Relaxed structures: amorphous SiO2/HfO2 with an oxide layer of 75% Nd and 25% Ac

Each slab has the added oxide between SiO2 below and HfO2 above. Learned potentials melted, quenched and relaxed it. DFT then relaxed only its middle, for up to 12 steps.

A slab (Ac2Hf24Nd6O108Si24), relaxed in r2SCAN:
164
Lattice="10.5 0 0 0 10.5 0 0 0 30" pbc="T T F"
O 6.726 3.791 5.435
O 4.233 2.712 5.505
O 1.91 1.123 5.894
O 9.252 4.657 5.931
Si 5.255 3.833 6.12
O 4.84 5.424 6.099
O 0.233 6.815 6.248
O 0.331 9.541 6.27
Si 3.357 1.663 6.421
Si 7.985 3.82 6.463
O 4.16 0.255 6.649
O 8.543 8.26 6.724
O 8.288 2.269 6.781
Si 10.364 5.351 6.886
Si 10.164 8.204 6.883
Si 1.011 0.326 6.996
O 1.026 4.237 7.029
O 6.202 9.382 7.123
O 4.175 7.852 7.255
Si 4.406 6.244 7.465
Si 4.647 9.438 7.502
O 10.489 1.35 7.701
O 2.946 2.609 7.702
O 5.408 3.419 7.717
Si 7.622 9.087 7.776
O 7.623 4.59 7.853
O 3.037 5.492 7.855
Si 8.918 1.454 8.02
Si 2.288 4.052 8.03
O 8.337 10.475 8.113
O 1.908 10.267 8.22
O 9.9 5.67 8.419
O 10.433 8.205 8.497
Si 6.268 4.406 8.706
O 5.475 5.844 8.673
O 4.267 9.809 9.043
O 7.386 8.302 9.162
O 8.599 2.178 9.417
Si 10.288 6.881 9.425
Si 2.797 10.269 9.539
O 1.815 3.933 9.577
O 6.605 3.784 10.139
O 2.877 1.146 10.33
O 1.097 6.38 10.252
O 2.271 9.002 10.4
Si 7.462 2.437 10.576
O 9.206 7.144 10.601
Si 7.752 7.867 10.696
Si 1.419 4.893 10.796
O 6.39 1.383 11.075
O 6.686 6.705 11.109
O 0.073 4.374 11.586
O 8.394 2.791 11.88
O 2.589 4.88 11.887
O 7.838 8.956 11.919
Nd 4.28 1.47 11.953
Si 2.266 9.119 11.996
O 0.757 9.65 12.331
O 0.373 1.855 12.447
Si 9.891 3.151 12.41
O 5.107 4.861 12.458
Si 6.062 6.194 12.495
O 3.451 10.032 12.565
O 2.403 7.628 12.655
Si 3.613 4.595 13.108
O 5.1 7.391 13.053
Si 0.324 0.407 13.228
O 9.228 0.2 13.53
Si 8.11 9.442 13.493
O 3.445 3.096 13.63
O 7.259 5.879 13.555
Si 3.611 7.382 13.712
O 9.538 3.651 13.894
O 6.841 10.292 14.105
O 3.363 5.812 14.219
Nd 9.922 6.032 14.234
O 8.654 8.23 14.408
O 1.305 0.446 14.503
Nd 7.699 2.16 14.535
O 3.526 8.495 14.844
O 6.318 3.695 15.368
Hf 6.696 5.584 15.471
O 0.789 7.506 15.559
O 0.685 4.737 15.751
Nd 5.594 9.318 15.91
Ac 1.895 2.513 15.975
O 5.736 7.156 16.017
Hf 1.948 9.375 15.959
O 8.545 5.787 16.123
O 8.774 2.179 16.433
O 3.426 0.271 16.536
Hf 1.87 6.051 16.741
O 3.137 4.354 16.794
O 0.305 10.113 16.805
Nd 9.25 8.003 17.071
O 7.81 9.871 17.058
O 2.677 8.017 17.277
Hf 9.272 0.711 17.736
Nd 9.317 4.233 17.875
O 0.307 6.098 18.092
O 0.155 2.353 18.164
O 5.106 9.321 18.235
O 5.249 2.459 18.327
O 5.167 5.841 18.451
Hf 4.057 0.639 18.566
O 2.726 2.244 18.586
O 2.764 5.925 18.617
Hf 3.875 4.107 18.734
O 7.789 7.047 18.889
Hf 3.929 7.647 18.908
O 9.675 9.421 18.933
O 7.968 1.25 19.257
O 7.575 4.143 19.334
O 2.59 10.098 19.275
Ac 7.205 9.346 19.747
Hf 1.158 2.535 19.942
Hf 6.502 2.456 19.904
Hf 6.553 5.85 19.865
Hf 1.245 5.953 20.016
Hf 0.921 9.304 20.032
O 2.456 4.144 20.202
O 2.419 7.716 20.212
O 5.266 0.752 20.337
O 10.434 4.181 20.286
O 5.229 4.117 20.448
O 5.353 7.569 20.432
O 0.281 0.725 20.495
O 10.445 7.519 20.53
O 1.197 2.401 22.097
O 6.447 2.404 22.096
O 1.194 5.891 22.098
O 6.446 5.894 22.098
O 1.193 9.392 22.094
O 6.442 9.397 22.093
O 3.919 2.394 22.297
O 9.168 2.395 22.291
O 3.917 5.891 22.297
O 9.167 5.894 22.294
O 3.914 9.39 22.291
O 9.166 9.395 22.285
Hf 5.028 0.641 22.578
Hf 10.28 0.645 22.577
Hf 5.034 4.144 22.584
Hf 10.283 4.144 22.581
Hf 5.029 7.641 22.58
Hf 10.28 7.644 22.577
Hf 2.444 2.391 23.684
Hf 7.695 2.393 23.681
Hf 2.443 5.889 23.686
Hf 7.695 5.894 23.683
Hf 2.442 9.388 23.681
Hf 7.694 9.394 23.677
O 6.397 0.647 24.05
O 1.146 0.645 24.05
O 3.587 0.636 24.104
O 8.839 0.641 24.102
O 1.15 4.144 24.059
O 3.592 4.139 24.11
O 6.401 4.147 24.06
O 8.842 4.142 24.104
O 1.146 7.641 24.053
O 3.588 7.641 24.108
O 6.398 7.648 24.051
O 8.839 7.647 24.102

A slab (Ac2Hf24Nd6O108Si24), relaxed in r2SCAN:
164
Lattice="10.5 0 0 0 10.5 0 0 0 30" pbc="T T F"
O 2.177 1.953 5.187
O 4.917 3.121 5.449
O 10.025 1.533 5.605
O 7.594 2.522 5.701
O 1.139 9.95 5.707
O 7.888 10.375 5.834
Si 1.027 1.058 5.965
Si 3.613 2.255 5.96
O 4.228 0.771 6.134
Si 8.544 1.323 6.25
O 7.317 7.693 6.231
Si 6.32 3.353 6.286
O 6.665 4.953 6.294
O 0.892 7.412 6.446
O 9.104 5.886 6.567
O 3.289 8.769 6.585
O 0.946 4.78 6.788
Si 1.653 8.799 6.754
Si 7.343 9.203 6.834
Si 7.544 6.204 6.874
Si 0.102 6.146 7.096
Si 4.272 9.977 7.104
O 5.803 9.532 7.226
O 3.107 3.1 7.26
O 1.308 1.248 7.571
O 6.145 2.661 7.765
Si 2.081 4.221 7.795
O 8.712 1.345 7.894
O 8.376 9.32 8.114
O 3.034 5.487 8.151
O 1.35 9.315 8.296
O 3.615 0.023 8.489
O 7.179 6.339 8.453
Si 2.012 0.276 8.682
O 10.498 6.438 8.675
Si 8.544 0.18 9.018
O 1.415 3.669 9.176
Si 5.994 3.24 9.266
O 5.085 4.557 9.348
Si 4.041 5.792 9.415
O 5.035 7.17 9.353
O 7 0.369 9.528
O 7.536 3.468 9.669
Si 6.614 6.871 9.867
O 1.89 0.741 10.189
O 5.325 2.196 10.316
Si 10.182 6.323 10.25
O 7.466 8.175 10.349
O 9.433 10.192 10.253
O 8.792 5.538 10.459
Si 0.915 3.807 10.715
Si 6.173 0.882 10.808
O 3.299 6.106 10.797
O 9.899 3.2 10.865
Si 8.479 3.983 10.866
O 0.777 5.427 11.018
O 10.028 7.764 10.96
Si 8.83 8.838 10.977
O 6.361 6.092 11.272
Nd 3.76 8.449 11.273
O 5.032 10.44 11.433
O 7.393 1.29 11.803
O 1.94 3.309 11.839
Nd 2.98 1.23 12.112
O 7.611 3.973 12.216
O 8.337 9.346 12.432
Si 6.383 5.017 12.56
O 2.461 9.636 12.617
O 4.95 4.337 12.707
Si 8.106 0.429 12.979
Nd 2.91 5.231 13.038
O 4.479 7.786 13.226
O 9.454 0.983 13.563
O 1.216 6.995 13.652
O 6.878 5.763 13.9
O 6.854 0.147 13.977
O 9.873 5.031 14.103
Nd 6.651 8.148 14.059
Si 10.367 6.514 14.384
O 9.14 7.598 14.594
O 2.371 1.039 14.678
Ac 2.708 8.811 14.808
O 2.437 3.579 15.086
O 3.308 6.067 15.248
O 4.744 2.097 15.391
Nd 10.386 1.445 15.545
Si 3.131 2.167 15.592
Nd 8.147 4.577 15.638
Hf 6.374 1.009 15.725
O 7.884 2.341 15.666
O 5.16 9.693 15.907
O 6.062 7.231 16.014
O 0.252 6.534 16.058
O 7.915 9.454 16.11
O 0.44 9.722 16.285
Hf 1.72 5.058 16.448
Hf 9.554 8.329 16.519
O 0.119 3.65 16.562
Hf 4.599 6.103 16.804
O 2.765 1.886 17.199
O 6.12 4.781 17.273
Hf 6.326 8.821 17.332
O 3.543 4.432 17.354
O 2.507 6.816 17.469
O 6.627 0.543 17.712
O 9.947 1.429 17.883
O 8.03 7.608 17.867
O 8.634 4.577 18.091
O 4.961 7.475 18.264
Hf 10.168 3.313 18.51
O 0.024 8.073 18.502
O 1.341 4.758 18.565
Hf 3.162 3.173 18.746
Hf 6.901 4.264 18.989
Ac 0.813 10.417 19.096
Hf 1.599 6.844 19.206
O 5.088 2.925 19.375
Hf 7.428 0.477 19.482
O 1.418 2.344 19.511
O 8.189 2.495 19.534
O 2.674 8.755 19.61
O 6.104 9.327 19.563
Hf 8.743 7.58 19.7
O 8.859 9.643 19.755
O 7.041 6.051 20.049
Hf 4.476 8.123 20.037
O 3.366 6.291 20.16
O 10.215 6.277 20.167
O 3.174 3.801 20.937
O 10.2 3.792 20.941
O 6.725 3.766 21.166
O 6.676 1.196 21.25
O 3.239 1.34 21.308
O 10.211 1.282 21.305
Hf 1.448 2.769 21.545
Hf 4.908 2.783 21.503
Hf 8.527 2.814 21.589
O 1.456 7.21 21.89
O 4.958 7.209 21.884
O 8.47 7.206 21.889
Hf 3.228 5.675 22.087
Hf 6.733 5.673 22.086
Hf 10.228 5.672 22.088
O 1.477 4.687 22.585
O 4.978 4.689 22.584
O 8.477 4.683 22.594
O 1.461 9.78 22.566
O 4.966 9.782 22.555
O 8.461 9.776 22.569
Hf 3.208 0.381 23.104
Hf 6.709 0.381 23.115
Hf 10.207 0.379 23.114
O 1.467 1.717 23.269
O 4.965 1.717 23.271
O 8.468 1.713 23.287
Hf 1.464 8.112 23.695
Hf 4.965 8.117 23.69
Hf 8.467 8.109 23.697
O 3.217 6.862 23.827
O 6.718 6.864 23.825
O 10.218 6.858 23.834
O 3.22 9.303 24.407
O 6.707 9.302 24.415
O 10.213 9.299 24.415

A slab (Ac2Hf24Nd6O108Si24), relaxed in r2SCAN:
164
Lattice="10.5 0 0 0 10.5 0 0 0 29" pbc="T T F"
O 7.251 0.693 5.022
O 4.544 0.043 5.106
O 0.292 7.362 5.053
O 9.718 9.804 5.138
O 3.735 7.748 5.247
O 1.915 9.595 5.178
O 5.562 2.706 5.496
O 0.119 4.393 5.471
Si 0.486 8.895 5.623
Si 3.477 9.357 5.628
Si 5.759 1.071 5.659
Si 8.717 0.44 5.754
O 9.642 1.796 5.753
O 4.323 5.068 5.753
Si 0.344 5.976 5.95
Si 3.5 6.407 6.209
Si 5.507 4.121 6.368
O 1.92 6.02 6.427
Si 10.071 3.192 6.465
O 6.832 5.11 6.5
O 9.479 6.137 6.879
O 8.721 3.647 7.23
O 8.28 10.356 7.226
O 5.866 0.78 7.256
O 0.529 8.757 7.257
O 3.595 9.379 7.257
Si 8.234 5.179 7.367
O 4.152 6.838 7.636
O 6.113 8.684 7.642
O 0.654 3.058 7.681
O 5.189 3.599 7.876
Si 6.819 10.139 7.909
Si 4.563 8.34 8.061
O 0.574 0.648 8.253
Si 0.458 9.596 8.629
O 3.722 1.603 8.804
O 7.876 5.494 8.896
Si 0.496 2.076 8.99
Si 4.343 3.126 9.169
O 1.953 9.724 9.441
O 6.813 10.398 9.545
O 4.375 8.409 9.618
Si 2.755 0.671 9.706
O 3.266 4.167 9.706
O 9.91 9.063 9.703
O 9.671 2.393 9.82
O 1.622 1.772 10.166
O 5.515 2.931 10.285
O 0.746 6.849 10.285
Si 8.158 5.587 10.47
O 8.545 7.127 10.796
Si 10.063 7.78 10.755
O 3.636 0.129 10.981
O 9.348 4.646 11.034
Si 4.21 9.078 11.054
Nd 2.534 5.729 11.189
Si 6.766 10.331 11.197
Si 9.37 3.016 11.308
O 6.793 5.378 11.285
O 7.824 2.696 11.607
Si 6.23 2.607 11.667
O 5.735 9.074 11.653
O 3.183 8.248 11.909
O 8.129 10.023 11.91
O 5.963 1.047 11.972
O 10.149 8.276 12.29
O 10.364 2.538 12.444
O 4.503 6.033 12.388
Si 5.872 5.263 12.618
Ac 1.345 9.94 12.615
O 5.685 3.615 12.86
O 2.085 4.705 13.209
Nd 7.917 8.157 13.154
O 6.527 5.932 13.934
O 1.881 7.349 13.9
Nd 4.254 7.843 14.142
O 3.194 10.029 14.184
Si 1.886 5.811 14.397
Nd 0.66 2.847 14.6
O 6.202 9.381 14.615
O 0.766 0.346 14.734
O 0.547 5.207 15.116
O 8.663 8.241 15.265
Nd 4.813 0.672 15.401
O 3.259 5.87 15.439
O 9.346 2.196 15.761
O 3.39 2.933 15.763
Nd 5.288 4.491 15.834
Hf 1.848 9.725 16.003
O 3.566 8.596 16.239
O 6.046 7.189 16.403
Hf 7.116 8.91 16.35
O 6.084 2.356 16.524
O 1.17 7.905 16.563
Ac 9.713 6.469 16.695
O 3.045 0.692 16.895
Si 2.733 2.29 17.13
O 1.123 2.496 17.134
Hf 2.938 7.017 17.32
Hf 9.877 1.413 17.391
O 5.661 10.22 17.48
O 8.252 10.47 17.639
O 0.693 10.299 17.685
O 7.663 5.184 17.839
O 1.361 5.633 17.818
O 4.659 5.294 17.863
O 7.98 7.876 17.945
Hf 6.742 1.422 18.18
Hf 6.264 6.736 18.424
O 3.446 2.791 18.493
O 8.603 2.449 18.587
O 4.458 7.757 18.565
O 2.064 7.818 19.118
O 6.188 2.967 19.374
Hf 4.471 4.123 19.527
Hf 7.981 4.157 19.494
Hf 8.364 9.126 19.547
Hf 1.08 9.52 19.522
Hf 4.821 9.461 19.504
Hf 1.04 6.149 19.63
O 10.075 7.971 19.561
O 6.413 0.25 19.943
O 6.5 8.214 19.869
O 9.826 0.059 20.035
O 9.725 5.231 19.957
O 6.281 5.388 20.046
O 2.959 10.321 19.96
O 2.874 5.336 20.093
O 1.11 4.102 21.683
O 4.609 4.1 21.681
O 8.107 4.103 21.684
O 4.608 9.349 21.681
O 1.111 9.353 21.68
O 8.107 9.352 21.678
O 1.11 1.379 21.875
O 4.609 1.376 21.876
O 8.108 1.378 21.875
O 1.108 6.628 21.874
O 4.609 6.625 21.875
O 8.108 6.627 21.875
Hf 2.858 0.262 22.167
Hf 6.358 0.262 22.166
Hf 9.859 0.265 22.162
Hf 2.857 5.511 22.164
Hf 6.357 5.511 22.166
Hf 9.858 5.513 22.167
Hf 1.11 2.848 23.267
Hf 4.609 2.846 23.264
Hf 8.109 2.847 23.266
Hf 1.11 8.098 23.262
Hf 4.609 8.095 23.265
Hf 8.109 8.098 23.262
O 2.859 4.139 23.637
O 6.356 4.138 23.639
O 9.858 4.141 23.639
O 2.858 9.388 23.638
O 6.359 9.389 23.637
O 9.858 9.391 23.632
O 2.859 1.698 23.693
O 6.359 1.697 23.692
O 9.859 1.699 23.691
O 2.858 6.947 23.689
O 6.359 6.947 23.691
O 9.859 6.95 23.69

A slab (Ac2Hf24Nd6O108Si24), relaxed in r2SCAN:
164
Lattice="10.5 0 0 0 10.5 0 0 0 30" pbc="T T F"
O 6.674 5.241 5.491
O 9.338 4.465 5.631
O 5.724 2.921 5.735
O 8.583 6.984 5.72
O 5.652 0.36 5.864
O 3.814 4.537 5.946
O 0.932 2.723 6.007
O 0.122 8.522 5.962
O 7.84 9.416 5.958
Si 8.158 5.497 6.12
O 5.369 8.294 6.111
O 1.144 0.239 6.205
Si 5.435 4.437 6.189
O 3.397 1.702 6.298
O 3.029 6.829 6.327
Si 9.041 8.372 6.376
Si 5.002 1.686 6.481
Si 6.322 9.556 6.524
Si 0.051 3.935 6.585
Si 1.845 1.586 6.708
O 1.177 5.092 6.807
Si 1.333 9.261 6.809
Si 2.759 5.348 6.908
Si 4.019 7.942 6.943
O 2.973 9.179 6.852
O 8.157 5.403 7.748
O 5.596 4.886 7.752
O 5.412 1.902 8.026
O 9.838 3.473 7.98
O 8.956 8.503 7.998
O 6.14 9.698 8.142
O 1.737 1.59 8.327
O 4.577 7.365 8.379
O 0.969 8.95 8.366
O 3.217 5.222 8.491
Si 8.679 4.283 8.798
Si 4.744 5.787 8.805
Si 9.995 9.21 9.011
O 9.903 0.354 9.06
Si 6.315 2.18 9.303
O 7.448 3.324 9.256
Si 0.82 1.07 9.57
O 7.208 0.917 9.712
Si 6.662 9.876 9.691
O 7.826 8.881 10.13
O 9.062 5.026 10.168
O 5.274 5.528 10.275
O 5.179 2.53 10.398
O 1.737 10.491 10.398
O 10.428 8.578 10.505
O 0.47 2.143 10.749
O 5.452 9.886 10.775
Nd 8.634 7.088 11.229
Si 1.335 9.171 11.231
O 2.542 8.111 11.33
O 2.781 2.951 11.709
Si 4.348 2.568 11.778
Si 5.213 5.44 11.895
Si 1.278 2.502 12.141
O 1.161 6.25 12.326
Si 5.564 10.409 12.341
O 5.158 3.868 12.45
O 3.864 6.101 12.408
O 6.613 6.065 12.366
O 4.467 1.161 12.525
O 6.982 0.68 12.63
Ac 7.881 3.133 12.56
Si 2.576 7.063 12.595
O 0.429 3.74 12.732
O 0.894 9.489 12.732
O 9.212 5.53 13.123
O 1.239 1.417 13.33
Si 0.317 5.266 13.297
O 8.246 8.219 13.269
O 5.24 9.18 13.303
O 2.6 7.607 14.083
Si 1.165 10.439 14.064
Hf 7.565 6.633 14.233
O 8.76 2.111 14.347
Nd 8.082 10.32 14.526
O 7.164 4.611 14.651
O 0.728 5.402 14.837
O 10.394 9.982 14.973
O 2.453 10.14 14.963
Nd 4.317 8.842 15.333
O 5.922 0.113 15.545
O 9.04 6.812 15.661
O 6.312 7.186 15.702
Nd 0.78 7.755 15.757
Ac 9.254 4.054 15.904
Nd 5.692 4.768 16.505
O 4.59 2.719 16.577
O 2.715 7.305 16.845
Hf 5.905 1.341 17.006
O 7.396 2.753 16.997
O 7.803 9.441 17.135
Hf 7.94 7.343 17.328
O 7.544 5.413 17.497
O 9.934 7.857 18.063
O 4.519 0.676 18.342
Nd 2.91 2.298 18.29
O 9.837 3.852 18.315
O 4.091 4.745 18.47
O 4.964 7.693 18.453
O 9.453 1.002 18.686
Hf 3.132 6.8 18.68
O 1.698 0.527 18.818
O 6.946 1.098 18.925
Hf 8.245 2.746 18.905
Hf 8.273 9.846 19.03
O 1.409 5.72 19.267
O 7.605 7.767 19.309
O 6.842 3.879 19.725
O 2.073 8.139 19.668
Hf 0.224 7.663 19.926
Hf 0.403 1.018 20.094
O 1.48 2.807 20.088
Hf 0.225 4.386 20.093
Hf 5.355 0.64 20.192
Hf 5.077 4.351 20.177
Hf 5.785 7.993 20.208
O 4.333 2.5 20.52
O 9.827 9.552 20.473
O 6.848 9.765 20.486
O 4.499 6.251 20.649
O 9.402 2.667 20.669
O 9.669 6.064 20.69
O 4.363 9.506 20.668
O 0.281 0.849 22.304
O 5.53 0.841 22.299
O 5.524 4.344 22.295
O 0.275 4.358 22.301
O 5.532 7.839 22.302
O 0.283 7.863 22.311
O 3.001 0.847 22.496
O 8.251 0.848 22.5
O 2.995 4.347 22.487
O 8.247 4.353 22.494
O 3.001 7.85 22.499
O 8.253 7.852 22.506
Hf 4.111 2.598 22.776
Hf 9.361 2.602 22.781
Hf 4.115 6.096 22.778
Hf 9.365 6.102 22.79
Hf 4.116 9.598 22.783
Hf 9.369 9.602 22.795
Hf 6.777 0.845 23.887
Hf 1.528 0.851 23.889
Hf 6.773 4.346 23.883
Hf 1.527 4.351 23.884
Hf 6.778 7.845 23.891
Hf 1.533 7.852 23.894
O 0.227 2.609 24.255
O 2.671 2.601 24.306
O 5.476 2.597 24.253
O 7.918 2.598 24.306
O 0.234 6.106 24.264
O 2.677 6.096 24.305
O 5.48 6.09 24.256
O 7.923 6.095 24.315
O 0.233 9.61 24.275
O 2.676 9.602 24.311
O 5.481 9.594 24.261
O 7.923 9.598 24.317

A slab (Ac2Hf24Nd6O108Si24), relaxed in r2SCAN:
164
Lattice="10.5 0 0 0 10.5 0 0 0 29" pbc="T T F"
O 9.456 5.36 5.129
O 4.896 7.964 5.125
O 6.75 5.894 5.151
O 4.37 0.25 5.426
O 0.571 7.324 5.425
O 1.628 4.806 5.511
O 2.514 9.02 5.527
O 4.18 5.397 5.583
Si 5.356 6.507 5.744
Si 4.083 9.208 5.849
O 6.089 2.103 5.892
O 3.513 2.834 5.87
Si 0.357 5.767 5.864
O 0.042 10.028 5.879
Si 8.049 5.33 5.956
Si 1.043 8.726 6.086
Si 4.574 1.642 6.243
Si 3.06 4.377 6.184
O 7.927 3.803 6.464
O 8.487 1.21 6.661
Si 7.349 2.369 6.873
Si 9.803 0.37 7.083
O 8.207 6.273 7.276
O 5.62 6.753 7.327
O 4.476 9.098 7.43
O 0.142 5.611 7.485
O 1.114 8.47 7.678
O 4.504 1.344 7.848
O 0.369 1.413 7.788
O 2.906 4.525 7.807
O 9.441 9.755 8.212
Si 4.758 7.742 8.264
O 6.78 2.412 8.409
Si 9.351 6.058 8.39
O 3.315 7.041 8.43
Si 0.017 8.71 8.836
Si 5.536 1.608 9.055
Si 2.937 5.588 9.058
O 9.673 7.406 9.207
Si 0.591 1.72 9.395
O 10.461 3.174 9.495
O 8.795 5.053 9.498
O 6.209 0.261 9.738
O 5.349 8.244 9.689
O 1.488 5.629 9.809
O 2.104 1.624 9.935
O 0.901 9.24 10.065
O 4.648 2.292 10.203
O 3.997 5.333 10.268
Si 9.415 3.922 10.457
Si 5.316 9.618 10.546
O 10.177 0.889 10.555
O 3.886 10.348 10.807
Si 3.42 1.459 10.918
O 8.267 3.112 11.17
Si 0.239 10.024 11.316
Si 1.069 5.594 11.377
O 10.373 4.528 11.651
O 0.591 7.088 11.784
O 9.425 9.158 11.804
Si 3.791 5.721 11.884
O 6.153 9.426 11.929
Nd 7.828 0.984 11.995
O 3.571 7.296 12.151
O 2.299 5.052 12.267
O 8.449 6.631 12.281
O 3.22 1.944 12.431
Si 9.648 7.611 12.487
O 1.232 10.316 12.515
O 6.242 2.241 12.784
O 4.903 5.064 12.779
Ac 7.143 4.668 12.975
Nd 2.237 8.458 13.508
Nd 1.15 2.273 13.645
Si 6.003 9.137 13.572
O 9.307 1.534 13.672
O 10.284 7.831 13.949
O 4.506 9.608 14.046
O 6.375 7.678 14.065
O 7.062 10.277 14.153
Nd 4.851 1.491 14.311
O 2.532 1.25 15.029
O 1.153 4.019 15.193
Hf 8.482 0.681 15.388
O 6.504 4.907 15.427
O 6.783 2.141 15.636
O 10.127 10.071 15.659
O 2.041 8.018 15.837
O 9.283 4.93 16.027
Ac 5.505 6.999 16.15
Nd 9.725 7.803 16.133
O 9.244 2.321 16.422
Si 0.32 4.513 16.431
Hf 7.621 3.738 16.534
Nd 1.945 10.35 16.578
O 7.642 7.427 17.234
O 0.79 5.848 17.378
O 7.995 10.486 17.365
O 3.909 8.602 17.603
O 3.786 5.925 17.678
O 0.414 3.553 17.804
Hf 2.273 7.402 17.847
O 3.852 0.707 17.92
O 0.45 8.387 17.947
O 7.417 5.003 18.219
O 0.597 0.586 18.288
Hf 9.679 1.997 18.369
O 7.585 2.303 18.503
Hf 7.565 7.187 19.158
Hf 7.42 10.407 19.217
O 2.615 3.655 19.32
O 6.129 8.791 19.261
Hf 4.135 9.651 19.338
Hf 3.843 2.074 19.351
Hf 0.458 4.877 19.427
O 5.309 3.548 19.485
Hf 4.022 5.157 19.464
O 2.277 8.786 19.527
O 8.789 8.784 19.52
Hf 0.25 9.578 19.537
Hf 7.355 3.83 19.74
O 9.462 3.471 19.827
O 2.157 6.126 19.884
O 9.321 6.124 19.907
O 9.233 0.714 19.991
O 5.569 0.817 19.954
O 5.83 6.153 19.99
O 2.548 0.816 20.104
O 0.51 4.825 21.613
O 4.017 4.826 21.615
O 7.511 4.822 21.616
O 0.51 10.075 21.612
O 4.02 10.075 21.614
O 7.511 10.073 21.617
O 0.509 2.099 21.805
O 4.012 2.1 21.807
O 7.509 2.098 21.813
O 0.512 7.35 21.805
O 7.512 7.349 21.81
O 4.014 7.35 21.808
Hf 2.262 0.986 22.096
Hf 5.761 0.983 22.102
Hf 9.259 0.983 22.099
Hf 2.262 6.236 22.096
Hf 5.763 6.233 22.1
Hf 9.261 6.234 22.098
Hf 0.511 3.57 23.194
Hf 4.012 3.57 23.197
Hf 7.511 3.569 23.2
Hf 0.513 8.82 23.195
Hf 4.015 8.82 23.197
Hf 7.514 8.819 23.199
O 2.26 2.422 23.62
O 5.758 2.419 23.627
O 9.262 2.421 23.624
O 2.26 4.862 23.566
O 5.761 4.86 23.573
O 9.26 4.862 23.571
O 2.263 7.672 23.622
O 5.763 7.669 23.626
O 9.265 7.671 23.622
O 2.263 10.112 23.565
O 5.762 10.11 23.575
O 9.262 10.112 23.572

A slab (Ac2Hf24Nd6O108Si24), relaxed in r2SCAN:
164
Lattice="10.5 0 0 0 10.5 0 0 0 29" pbc="T T F"
O 3.771 7.743 5.029
O 9.585 5.311 5.133
O 9.933 0.17 5.307
O 9.465 2.635 5.256
O 1.26 6.575 5.306
O 5.697 9.625 5.31
O 1.648 9.165 5.407
O 7.476 1.032 5.67
Si 2.315 7.725 5.725
O 9.752 8.157 5.686
O 6.062 6.858 5.8
Si 5.131 8.196 5.816
Si 10.224 6.617 5.871
Si 9.016 1.282 6.024
O 4.958 1.707 6.006
Si 0.182 9.459 6.023
Si 6.038 0.501 6.133
Si 9.757 3.975 6.061
O 5.662 4.224 6.375
O 0.708 3.971 6.778
Si 4.71 3.021 6.944
O 3.136 3.356 6.972
Si 5.891 5.716 6.974
O 8.655 4.036 7.249
O 2.402 7.455 7.336
O 9.818 6.382 7.442
O 4.741 8.423 7.387
O 9.345 1.273 7.644
O 0.458 9.829 7.599
O 6.136 0.165 7.692
Si 1.774 3.389 7.843
O 4.539 5.926 7.866
O 7.151 5.95 7.963
Si 8.667 5.42 8.083
Si 3.788 7.325 8.142
O 1.317 1.88 8.274
Si 0.189 0.711 8.433
O 5.104 2.772 8.489
O 1.591 4.38 9.138
Si 5.819 10.303 9.21
O 4.23 0.333 9.456
O 9.391 5.073 9.49
O 3.942 7.576 9.741
O 6.244 8.842 9.699
Si 4.906 1.835 9.796
O 10.292 0.54 9.961
Si 0.446 5.217 9.966
O 6.356 1.097 10.119
O 0.863 6.744 10.128
Si 5.311 7.844 10.631
O 6.109 6.44 10.868
O 1.592 9.136 10.927
O 4.055 2.445 11.03
O 9.182 2.573 11.285
Si 10.026 1.178 11.421
Si 0.884 7.791 11.4
O 0.351 4.585 11.497
O 6.006 3.84 11.749
O 8.238 5.061 11.881
O 9.836 8.134 11.884
O 4.98 8.714 11.947
Si 6.64 5.335 11.961
Si 9.406 3.965 12.076
O 0.899 1.416 12.248
O 9.056 0.162 12.264
Ac 2.897 10.279 12.336
Si 4.792 2.995 12.434
O 1.638 7.137 12.663
Si 9.491 9.262 13.002
O 4.98 1.605 13.287
O 3.874 3.992 13.328
O 6.237 5.912 13.386
Nd 1.819 5.099 13.51
O 9.736 3.747 13.638
O 8.233 8.784 13.946
Nd 6.05 9.449 13.928
O 0.166 9.548 14.078
O 3.619 9.16 14.44
Ac 0.679 1.791 14.744
O 6.273 3.478 14.758
Hf 5.261 5.362 15.034
O 3.297 6.478 15.175
O 2.975 1.327 15.267
O 5.53 7.652 15.296
Hf 4.753 2.215 15.409
O 1.365 4.149 15.454
Si 3.93 7.99 15.501
Nd 8.382 4.008 15.593
O 5.901 0.457 15.779
Nd 9.511 8.419 15.947
O 9.331 1.932 16.122
O 9.53 6.04 16.12
O 4.176 4.018 16.186
O 6.674 5.45 16.381
O 0.355 10.093 16.817
O 3.649 8.534 17.056
Nd 2.415 5.314 17.166
Nd 2.584 0.176 17.308
O 8.087 9.854 17.525
O 4.571 1.632 17.645
Hf 6.311 0.413 17.747
O 0.68 7.403 17.745
Hf 9.612 0.861 17.823
O 0.97 1.816 17.849
O 7.643 1.893 17.87
O 7.945 7.253 17.957
Hf 9.694 5.997 18.109
O 4.51 6.387 18.052
Hf 6.387 5.798 18.306
O 8.234 4.586 18.427
O 0.479 4.574 18.486
O 2.902 3.958 18.968
O 5.904 9.359 18.971
Hf 4.182 7.989 19.246
O 5.898 4.098 19.322
O 2.618 9.411 19.27
Hf 4.355 2.727 19.402
Hf 1.134 2.961 19.422
Hf 7.909 8.564 19.41
O 9.736 9.623 19.436
Hf 7.676 2.99 19.492
Hf 0.909 8.382 19.493
O 9.594 2.034 19.73
O 2.691 1.631 19.945
O 6.145 1.567 19.899
O 2.544 6.961 19.927
O 9.618 7.032 19.937
O 6.21 7.052 19.941
O 0.873 2.882 21.548
O 4.379 2.881 21.542
O 7.877 2.883 21.545
O 0.878 8.133 21.558
O 4.38 8.134 21.558
O 7.881 8.136 21.559
O 0.877 0.355 21.745
O 4.378 0.354 21.744
O 0.879 5.607 21.746
O 4.379 5.607 21.741
O 7.878 5.61 21.746
O 7.878 0.355 21.752
Hf 2.628 1.471 22.028
Hf 6.127 1.47 22.03
Hf 9.627 1.473 22.034
Hf 2.629 6.724 22.039
Hf 6.128 6.725 22.038
Hf 9.629 6.725 22.04
Hf 0.877 4.136 23.132
Hf 4.378 4.134 23.126
Hf 7.876 4.134 23.13
Hf 0.878 9.389 23.141
Hf 4.377 9.389 23.141
Hf 7.878 9.387 23.145
O 2.629 2.843 23.497
O 6.126 2.84 23.499
O 9.624 2.842 23.505
O 2.628 8.095 23.512
O 6.129 8.092 23.514
O 9.631 8.095 23.515
O 2.627 0.038 23.562
O 6.124 0.036 23.566
O 9.629 0.038 23.566
O 2.629 5.283 23.559
O 6.125 5.282 23.559
O 9.627 5.283 23.56
